Relaxed structures: Im-3m K(110) on Pm-3m HfRu(110)

3 cells of K(110) on 4 of HfRu(110), with [1-1-1] along [1-10]; the film is strained by −0.9% and −0.9% in the plane and +0.6% along its normal. The learned potential PET-MAD placed the film on the substrate, for up to three pairs of terminations. DFT then relaxed up to 6 Å on each side of the interface, with the rest of the substrate held and the rest of the film rigid, and the same atoms of each slab alone.

The interface (Hf24K12Ru24), relaxed in r2SCAN+rVV10:
60
Lattice="0 4.553 0 -12.8777 0 0 0 0 40.32" pbc="T T F"
Hf -12.873 2.275 7.201
Hf -9.653 2.275 7.201
Hf -6.434 2.275 7.201
Hf -3.214 2.275 7.201
Ru -11.262 4.545 7.424
Ru -8.043 4.545 7.424
Ru -4.824 4.545 7.424
Ru -1.604 4.545 7.424
Ru -11.268 2.274 9.541
Ru -8.048 2.274 9.541
Ru -4.829 2.274 9.541
Ru -1.609 2.274 9.541
Hf -12.874 4.551 9.493
Hf -9.655 4.551 9.493
Hf -6.435 4.551 9.493
Hf -3.216 4.551 9.493
Ru -11.268 0 11.827
Ru -8.049 0 11.827
Ru -4.829 0 11.827
Ru -1.61 0 11.827
Hf -9.658 2.277 11.827
Hf -6.439 2.277 11.827
Hf -3.219 2.277 11.827
Hf 0 2.277 11.827
Hf -9.657 0 14.093
Hf -6.438 0 14.099
Hf -3.221 0 14.099
Hf -0.002 0 14.093
Ru -11.268 2.277 14.085
Ru -8.049 2.277 14.085
Ru -4.829 2.277 14.085
Ru -1.61 2.276 14.085
Ru -11.268 0 16.357
Ru -8.048 0.001 16.361
Ru -4.829 0 16.365
Ru -1.61 0 16.361
Hf -9.658 2.277 16.399
Hf -6.438 2.277 16.406
Hf -3.22 2.276 16.406
Hf -0.001 2.276 16.398
Ru -11.268 2.277 18.535
Ru -8.046 2.278 18.522
Ru -4.829 2.277 18.515
Ru -1.612 2.275 18.523
Hf -9.665 0.003 18.659
Hf -6.446 0.001 18.701
Hf -3.212 0 18.7
Hf -12.87 4.551 18.658
K -0.492 2.247 21.64
K -9.129 2.31 21.642
K -4.807 2.271 21.7
K -7.01 0.313 25.55
K -2.614 4.149 25.551
K -11.254 2.179 25.718
K -0.499 0.649 29.329
K -4.792 2.166 29.329
K -9.084 3.684 29.329
K -6.937 0.647 33.094
K -11.229 2.165 33.094
K -2.644 3.683 33.094

The strained slab of Im-3m K(110) alone (K12), relaxed in r2SCAN+rVV10:
12
Lattice="0 4.553 0 -12.8777 0 0 0 0 25.6" pbc="T T F"
K -0.321 0.412 7.188
K -4.604 1.938 7.193
K -8.893 3.507 7.165
K -11.259 2.222 10.925
K -2.667 3.713 10.949
K -6.962 0.647 10.954
K -0.503 0.639 14.67
K -4.795 2.157 14.67
K -9.088 3.675 14.67
K -6.94 0.638 18.435
K -11.233 2.156 18.435
K -2.648 3.673 18.435
